Relaxed crystal structures

SmPt4Al6 (P-6m2), relaxed in r2SCAN:
{"group": "P-6m2", "cell": {"a": 7.261, "c": 4.027}, "sites": [["Sm", "1a", 0, 0, 0], ["Pt", "1c", "1/3", "2/3", 0], ["Pt", "3k", 0.7995, 0.2005, 0.5], ["Al", "3j", 0.5334, 0.4666, 0], ["Al", "3k", 0.2002, 0.7998, 0.5]]}

Al32B (Pm-3m), no spin, relaxed in r2SCAN:
{"group": "Pm-3m", "cell": {"a": 8.04}, "sites": [["B", "1a", 0, 0, 0], ["Al", "6e", 0.2648, 0, 0], ["Al", "8g", 0.2532, 0.2532, 0.2532], ["Al", "12h", 0.2514, 0.5, 0], ["Al", "6f", 0.2496, 0.5, 0.5]]}

SmPt4Al6 (P-6m2), relaxed in MS2:
{"group": "P-6m2", "cell": {"a": 7.249, "c": 4.002}, "sites": [["Sm", "1a", 0, 0, 0], ["Pt", "1c", "1/3", "2/3", 0], ["Pt", "3k", 0.7984, 0.2016, 0.5], ["Al", "3j", 0.533, 0.467, 0], ["Al", "3k", 0.199, 0.801, 0.5]]}
